Relaxed structures: Fe3Si4

In Fe3Si4, the spins of the Fe atoms were started parallel, alternating in sign from one plane of Fe to the next, or absent. The atoms, the lattice and the sizes of the moments relaxed in each state.

Fe3Si4 (C2/m), spins ferromagnetic, relaxed in r2SCAN (VASP):
{"group": "C2/m", "cell": {"a": 11.039, "b": 3.692, "c": 4.682, "beta": 106.31}, "sites": [["Fe", "2a", 0, 0, 0], ["Fe", "4i", 0.2087, 0, 0.3463], ["Si", "4i", 0.0639, 0.5, 0.333], ["Si", "4i", 0.1799, 0, 0.8298]]}

Fe3Si4 (C2/m), spins ferromagnetic, relaxed in PBEsol (VASP):
{"group": "C2/m", "cell": {"a": 10.828, "b": 3.603, "c": 4.641, "beta": 107.06}, "sites": [["Fe", "2a", 0, 0, 0], ["Fe", "4i", 0.2169, 0, 0.3486], ["Si", "4i", 0.06, 0.5, 0.3191], ["Si", "4i", 0.1762, 0, 0.8294]]}

Fe3Si4 (C2/m), spins ferromagnetic, relaxed in BEEF-vdW (VASP) (doubtful):
{"group": "C2/m", "cell": {"a": 10.947, "b": 3.694, "c": 4.693, "beta": 105.95}, "sites": [["Fe", "2a", 0, 0, 0], ["Fe", "4i", 0.2089, 0, 0.3416], ["Si", "4i", 0.0619, 0.5, 0.3258], ["Si", "4i", 0.1811, 0, 0.828]]}

Fe3Si4 (C2/m), spins alternating (010) planes, relaxed in r2SCAN (VASP):
{"group": "C2/m", "cell": {"a": 11.053, "b": 3.653, "c": 4.684, "beta": 105.8}, "sites": [["Fe", "2a", 0, 0, 0], ["Fe", "4i", 0.2077, 0, 0.3372], ["Si", "4i", 0.0632, 0.5, 0.3332], ["Si", "4i", 0.1818, 0, 0.8277]]}

Fe3Si4 (C2/m), spins alternating (010) planes, relaxed in PBEsol (VASP):
{"group": "C2/m", "cell": {"a": 10.836, "b": 3.604, "c": 4.634, "beta": 107.04}, "sites": [["Fe", "2a", 0, 0, 0], ["Fe", "4i", 0.2168, 0, 0.3492], ["Si", "4i", 0.0602, 0.5, 0.3195], ["Si", "4i", 0.1761, 0, 0.8295]]}

Fe3Si4 (C2/m), spins alternating (010) planes, relaxed in BEEF-vdW (VASP):
{"group": "C2/m", "cell": {"a": 10.881, "b": 3.687, "c": 4.682, "beta": 106.48}, "sites": [["Fe", "2a", 0, 0, 0], ["Fe", "4i", 0.2115, 0, 0.341], ["Si", "4i", 0.0621, 0.5, 0.3265], ["Si", "4i", 0.1816, 0, 0.8279]]}

Fe3Si4 (C2/m), no spin, relaxed in r2SCAN (VASP):
{"group": "C2/m", "cell": {"a": 10.897, "b": 3.597, "c": 4.641, "beta": 106.7}, "sites": [["Fe", "2a", 0, 0, 0], ["Fe", "4i", 0.218, 0, 0.3525], ["Si", "4i", 0.0594, 0.5, 0.3187], ["Si", "4i", 0.1766, 0, 0.8353]]}

Fe3Si4 (C2/m), no spin, relaxed in PBEsol (VASP):
{"group": "C2/m", "cell": {"a": 10.847, "b": 3.598, "c": 4.634, "beta": 107.03}, "sites": [["Fe", "2a", 0, 0, 0], ["Fe", "4i", 0.2173, 0, 0.35], ["Si", "4i", 0.0601, 0.5, 0.3191], ["Si", "4i", 0.1758, 0, 0.83]]}

Fe3Si4 (C2/m), no spin, relaxed in BEEF-vdW (VASP):
{"group": "C2/m", "cell": {"a": 10.952, "b": 3.623, "c": 4.685, "beta": 106.6}, "sites": [["Fe", "2a", 0, 0, 0], ["Fe", "4i", 0.2167, 0, 0.3498], ["Si", "4i", 0.0594, 0.5, 0.3215], ["Si", "4i", 0.177, 0, 0.833]]}
